Relaxed surfaces of RhAgSb2Mg2 (P-4m2)

Miller indices refer to the conventional cell with roughly a = 4.5 Å, c = 6.4 Å. A slab's termination, or an adsorbate's site, needn't be the most stable one. Unless it was free, the lattice is the bulk crystal's, which may come from another functional.

A (001) slab with H added as an adsorbate (4 Ag, 1 H, 8 Mg, 4 Rh and 8 Sb atoms), relaxed in RPBE with the first 17 atoms held:
25
Lattice="6.4064 0 0 0 6.4064 0 0 0 27.6605" pbc="T T F"
Ag 3.203 0 6.182
Sb 4.878 1.674 7.709
Sb 1.529 4.732 7.709
Mg 1.534 1.669 7.791
Mg 4.872 4.737 7.791
Rh 0 0 9.226
Rh 3.203 3.203 9.226
Sb 1.599 1.605 10.801
Mg 4.794 1.591 10.781
Mg 1.612 4.815 10.781
Sb 4.808 4.802 10.801
Ag 3.203 0 12.578
Ag 0 3.203 12.583
Mg 1.591 1.612 14.38
Sb 4.802 1.599 14.36
Sb 1.605 4.808 14.36
Mg 4.815 4.794 14.38
Rh 6.391 0.014 15.915
Rh 3.217 3.188 15.914
Sb 1.612 1.558 17.369
Mg 1.528 4.73 17.399
Sb 4.761 4.815 17.369
Mg 4.546 1.343 17.645
Ag 6.194 2.99 19.008
H 4.949 1.747 19.508

A (001) slab with H added as an adsorbate (4 Ag, 1 H, 8 Mg, 4 Rh and 8 Sb atoms), relaxed in RPBE with the first 17 atoms held:
25
Lattice="6.4064 0 0 0 6.4064 0 0 0 27.6605" pbc="T T F"
Ag 3.203 0 6.182
Sb 4.878 1.674 7.709
Sb 1.529 4.732 7.709
Mg 1.534 1.669 7.791
Mg 4.872 4.737 7.791
Rh 0 0 9.226
Rh 3.203 3.203 9.226
Sb 1.599 1.605 10.801
Mg 4.794 1.591 10.781
Mg 1.612 4.815 10.781
Sb 4.808 4.802 10.801
Ag 3.203 0 12.578
Ag 0 3.203 12.583
Mg 1.591 1.612 14.38
Sb 4.802 1.599 14.36
Sb 1.605 4.808 14.36
Mg 4.815 4.794 14.38
Rh 0 6.406 15.853
Rh 3.208 3.181 16.115
Mg 1.553 4.842 17.324
Mg 4.79 1.511 17.38
Sb 1.623 1.381 17.53
Sb 4.852 4.945 17.524
H 2.974 3.416 17.679
Ag 0.024 3.151 19.053

A (001) slab (4 Ag, 8 Mg, 4 Rh and 8 Sb atoms), relaxed in RPBE with the first 17 atoms held:
24
Lattice="6.4064 0 0 0 6.4064 0 0 0 27.6605" pbc="T T F"
Ag 3.203 0 6.182
Sb 4.878 1.674 7.709
Sb 1.529 4.732 7.709
Mg 1.534 1.669 7.791
Mg 4.872 4.737 7.791
Rh 0 0 9.226
Rh 3.203 3.203 9.226
Sb 1.599 1.605 10.801
Mg 4.794 1.591 10.781
Mg 1.612 4.815 10.781
Sb 4.808 4.802 10.801
Ag 3.203 0 12.578
Ag 0 3.203 12.583
Mg 1.591 1.612 14.38
Sb 4.802 1.599 14.36
Sb 1.605 4.808 14.36
Mg 4.815 4.794 14.38
Rh 3.202 3.203 15.931
Rh -0.001 6.406 15.932
Mg 4.729 1.526 17.377
Mg 1.672 4.874 17.378
Sb 1.665 1.535 17.457
Sb 4.739 4.868 17.457
Ag 6.405 3.201 19.008
